Relaxed structures: Pm-3m TbZn(111) on P63/mmc AuSn(0001)

3 cells of TbZn(111) on 4 of AuSn(0001), with [11-2] along [11-20]; the film is strained by −0.2% and −0.2% in the plane and +0.3% along its normal. The learned potential PET-MAD placed the film on the substrate, for up to three pairs of terminations. DFT then relaxed up to 6 Å on each side of the interface, with the rest of the substrate held and the rest of the film rigid, and the same atoms of each slab alone.

The interface (20 Au, 20 Sn, 18 Tb and 18 Zn atoms), relaxed in r2SCAN+rVV10:
76
Lattice="8.6686 0 0 -4.3343 7.5072 0 0 0 38.4" pbc="T T F"
Sn 2.16 1.251 6.898
Sn 6.495 1.251 6.898
Sn -0.007 5.005 6.898
Sn 4.328 5.005 6.898
Au 4.328 0 8.084
Au 8.662 0 8.084
Au 2.161 3.754 8.084
Au 6.495 3.754 8.084
Sn -0.003 2.502 9.532
Sn 4.331 2.502 9.532
Sn -2.17 6.256 9.532
Sn 2.164 6.256 9.532
Au 4.332 0 10.962
Au 8.666 0 10.962
Au 2.165 3.753 10.962
Au 6.499 3.753 10.962
Sn 2.167 1.251 12.37
Sn 6.501 1.251 12.37
Sn 0 5.005 12.37
Sn 4.334 5.005 12.37
Au 0 0 13.767
Au 4.334 0 13.767
Au -2.167 3.754 13.767
Au 2.167 3.754 13.767
Sn -0.015 2.507 15.218
Sn 4.371 2.556 15.161
Sn 2.191 6.175 15.222
Sn -2.26 6.267 15.194
Au 0.009 7.479 16.455
Au 2.391 3.719 16.75
Au -2.222 3.876 16.733
Au 4.27 7.323 16.759
Sn 2.159 1.143 17.576
Sn 6.465 1.284 17.572
Sn 0.128 4.989 17.567
Sn 4.374 4.972 18.266
Au 0.042 7.484 19.314
Au 5.76 2.703 19.863
Au 1.704 4.92 19.852
Au -3.023 7.312 19.861
Tb 7.198 0.078 20.407
Tb 2.865 2.371 20.413
Tb -1.311 4.985 20.396
Zn 4.363 4.991 21.375
Zn 0.02 2.504 21.688
Zn 0.03 7.497 21.896
Tb 5.811 2.585 22.717
Tb 1.532 4.949 22.705
Tb -2.932 7.458 22.725
Zn 7.167 0.054 23.588
Zn 2.922 2.416 23.581
Zn -1.325 5.049 23.582
Tb 4.356 5.005 24.646
Tb 0.032 2.502 24.723
Tb 4.359 0.006 24.764
Zn 1.48 0.011 25.745
Zn 5.809 2.5 25.738
Zn 1.461 5.018 25.734
Tb 7.256 0.013 26.717
Tb 2.922 2.515 26.717
Tb -1.413 5.018 26.717
Zn 4.369 0.014 27.749
Zn 0.035 2.516 27.749
Zn 4.369 5.018 27.749
Tb 1.478 0.009 28.742
Tb 5.812 2.512 28.742
Tb 1.478 5.014 28.742
Zn 7.259 0.009 29.911
Zn 2.925 2.511 29.911
Zn -1.41 5.013 29.911
Tb 4.369 0.009 30.844
Tb 0.035 2.512 30.844
Tb 4.37 5.014 30.844
Zn 1.479 0.011 31.493
Zn 5.814 2.513 31.493
Zn 1.48 5.016 31.493

The strained slab of Pm-3m TbZn(111) alone (18 Tb and 18 Zn atoms), relaxed in r2SCAN+rVV10:
36
Lattice="8.6686 0 0 -4.3343 7.5072 0 0 0 24" pbc="T T F"
Tb 7.253 0.021 6.643
Tb 2.914 2.522 6.643
Tb -1.42 5.021 6.644
Zn 4.38 0.052 7.545
Zn 0.045 2.554 7.549
Zn 4.378 5.057 7.547
Tb 5.79 2.497 8.622
Tb 1.457 5.002 8.622
Tb -2.874 7.501 8.621
Zn 2.897 2.491 9.607
Zn -1.436 4.992 9.608
Zn 2.9 7.496 9.606
Tb 0.008 2.488 10.643
Tb 4.341 4.991 10.643
Tb 0.009 7.494 10.643
Zn 5.79 2.493 11.633
Zn 1.454 4.994 11.633
Zn -2.879 7.497 11.632
Tb 2.9 2.491 12.651
Tb -1.435 4.993 12.651
Tb 2.9 7.496 12.651
Zn 0.013 2.492 13.683
Zn 4.347 4.994 13.683
Zn 0.013 7.496 13.683
Tb 5.79 2.487 14.676
Tb 1.456 4.99 14.676
Tb -2.879 7.492 14.676
Zn 2.903 2.487 15.845
Zn -1.432 4.989 15.845
Zn 2.903 7.492 15.845
Tb 0.013 2.487 16.778
Tb 4.347 4.99 16.778
Tb 0.013 7.492 16.778
Zn 5.792 2.489 17.427
Zn 1.457 4.991 17.427
Zn -2.877 7.494 17.427

The interface (20 Au, 20 Sn, 18 Tb and 18 Zn atoms), relaxed in r2SCAN+rVV10:
76
Lattice="8.6686 0 0 -4.3343 7.5072 0 0 0 38.4" pbc="T T F"
Sn 2.16 1.251 6.842
Sn 6.495 1.251 6.842
Sn -0.007 5.005 6.842
Sn 4.328 5.005 6.842
Au 4.328 0 8.027
Au 8.662 0 8.027
Au 2.161 3.754 8.027
Au 6.495 3.754 8.027
Sn -0.003 2.502 9.476
Sn 4.331 2.502 9.476
Sn -2.17 6.256 9.476
Sn 2.164 6.256 9.476
Au 4.332 0 10.905
Au 8.666 0 10.905
Au 2.165 3.753 10.905
Au 6.499 3.753 10.905
Sn 2.167 1.251 12.314
Sn 6.501 1.251 12.314
Sn 0 5.005 12.314
Sn 4.334 5.005 12.314
Au 0 0 13.71
Au 4.334 0 13.71
Au -2.167 3.754 13.71
Au 2.167 3.754 13.71
Sn 4.339 2.559 15.087
Sn -2.241 6.212 15.147
Sn -0.013 2.518 15.165
Sn 2.138 6.342 15.161
Au 4.167 0.067 16.47
Au 2.217 3.875 16.453
Au 0.012 0.05 16.655
Au 6.498 3.618 16.679
Sn 6.286 1.071 17.714
Sn 2.182 1.53 17.789
Sn 4.321 4.945 17.756
Sn 0.185 4.393 18.095
Au -1.798 6.226 18.312
Tb 8.553 0.179 19.682
Zn 6.875 2.845 19.892
Zn 2.401 5.24 19.958
Zn 2.82 0.331 20.304
Au 1.063 2.724 20.33
Au 5.795 0.291 20.437
Au 5.356 5.149 20.431
Tb -0.383 5.286 21.119
Tb 3.954 2.8 21.223
Zn 4.737 0.301 22.713
Zn 1.316 3.317 22.777
Tb 7.103 2.282 22.947
Zn 5.687 4.891 22.881
Tb 2.803 5.872 22.946
Tb 1.868 0.348 23.184
Zn -0.5 5.374 24.142
Zn 3.863 2.882 24.203
Zn 8.16 0.354 24.743
Tb 5.186 0.359 25.504
Tb 0.996 2.986 25.528
Tb 5.33 5.275 25.583
Zn 2.393 0.372 26.517
Zn 6.727 2.875 26.517
Zn 2.393 5.377 26.517
Tb 8.171 0.37 27.525
Tb 3.836 2.873 27.525
Tb -0.498 5.375 27.525
Zn 5.286 0.373 28.582
Zn 0.951 2.876 28.582
Zn 5.286 5.378 28.582
Tb 2.397 0.37 29.606
Tb 6.731 2.872 29.606
Tb 2.397 5.375 29.606
Zn 8.178 0.37 30.656
Zn 3.844 2.872 30.656
Zn -0.49 5.375 30.656
Tb 5.287 0.368 31.552
Tb 0.953 2.871 31.552
Tb 5.287 5.373 31.552

The strained slab of Pm-3m TbZn(111) alone (18 Tb and 18 Zn atoms), relaxed in r2SCAN+rVV10:
36
Lattice="8.6686 0 0 -4.3343 7.5072 0 0 0 24" pbc="T T F"
Zn 2.813 0.336 6.562
Zn 6.536 2.479 6.573
Zn 2.209 5.69 6.562
Tb -0.652 5.042 7.246
Tb -0.151 0.321 7.266
Tb 3.676 3.114 7.266
Zn 5.296 0.33 7.695
Zn 0.95 2.84 8.424
Zn 5.308 5.329 8.421
Tb 2.6 0.324 9.329
Tb 6.636 2.652 9.345
Tb 2.306 5.5 9.329
Zn 8.323 0.319 10.325
Zn 3.773 2.945 10.325
Zn -0.558 5.202 10.317
Tb 5.288 0.314 11.444
Tb 0.954 2.834 11.416
Tb 5.303 5.328 11.416
Zn 2.405 0.325 12.39
Zn 6.739 2.828 12.39
Zn 2.405 5.33 12.39
Tb 8.183 0.323 13.398
Tb 3.849 2.826 13.398
Tb -0.486 5.328 13.398
Zn 5.298 0.326 14.455
Zn 0.964 2.829 14.455
Zn 5.298 5.331 14.455
Tb 2.409 0.323 15.479
Tb 6.744 2.825 15.479
Tb 2.409 5.327 15.479
Zn 8.191 0.323 16.529
Zn 3.856 2.825 16.529
Zn -0.478 5.328 16.529
Tb 5.3 0.321 17.425
Tb 0.965 2.824 17.425
Tb 5.3 5.326 17.425

The interface (20 Au, 20 Sn, 18 Tb and 18 Zn atoms), relaxed in r2SCAN+rVV10:
76
Lattice="8.6686 0 0 -4.3343 7.5072 0 0 0 38.4" pbc="T T F"
Au 2.161 3.743 6.666
Au 6.495 3.743 6.666
Au -0.006 7.496 6.666
Au 4.328 7.496 6.666
Sn 2.162 1.244 7.838
Sn 6.497 1.244 7.838
Sn -0.005 4.998 7.838
Sn 4.33 4.998 7.838
Au 0.003 0.003 9.476
Au 4.337 0.003 9.476
Au -2.165 3.757 9.476
Au 2.17 3.757 9.476
Sn 0.002 2.504 10.834
Sn 4.337 2.504 10.834
Sn -2.165 6.258 10.834
Sn 2.169 6.258 10.834
Au 0 0 12.274
Au 4.334 0 12.274
Au -2.167 3.754 12.274
Au 2.167 3.754 12.274
Sn 2.167 1.251 13.671
Sn 6.501 1.251 13.671
Sn 0 5.005 13.671
Sn 4.334 5.005 13.671
Au 4.294 7.468 14.996
Au 4.369 0.034 15.136
Au -2.17 3.783 15.103
Au 2.099 3.782 15.118
Sn 4.313 2.516 16.269
Sn -2.131 6.377 16.308
Sn -0.098 2.378 16.413
Sn 1.863 6.178 16.613
Au 4.128 7.314 17.71
Au 2.139 3.069 17.919
Au -1.695 4.175 17.9
Sn 4.288 4.708 18.561
Sn 0.601 4.927 19.364
Au 4.098 0.252 19.619
Sn 1.264 1.003 19.598
Sn 5.997 2.44 19.832
Tb 2.722 7.151 20.26
Tb -2.168 5.539 20.596
Tb 2.972 3.146 20.83
Zn -0.333 2.814 21.466
Zn 4.13 0.389 22.131
Zn 4.032 5.495 22.232
Tb 1.14 0.584 22.834
Tb 0.975 5.22 22.78
Tb 5.716 2.83 22.957
Zn 6.908 0.17 23.604
Zn -1.837 5.551 23.801
Zn 2.768 2.936 23.892
Tb 4.098 0.369 24.948
Tb -0.269 2.861 24.915
Tb 4.052 5.393 24.999
Zn 1.23 0.347 25.877
Zn 1.19 5.379 25.853
Zn 5.476 2.903 25.951
Tb 6.962 0.375 26.924
Tb 2.628 2.877 26.924
Tb -1.707 5.38 26.924
Zn 4.075 0.375 27.956
Zn -0.259 2.878 27.956
Zn 4.075 5.38 27.956
Tb 1.184 0.371 28.948
Tb 5.518 2.873 28.948
Tb 1.184 5.376 28.948
Zn 6.965 0.37 30.118
Zn 2.631 2.873 30.118
Zn -1.703 5.375 30.118
Tb 4.076 0.371 31.051
Tb -0.259 2.874 31.051
Tb 4.076 5.376 31.051
Zn 1.186 0.372 31.7
Zn 5.52 2.875 31.7
Zn 1.186 5.377 31.7
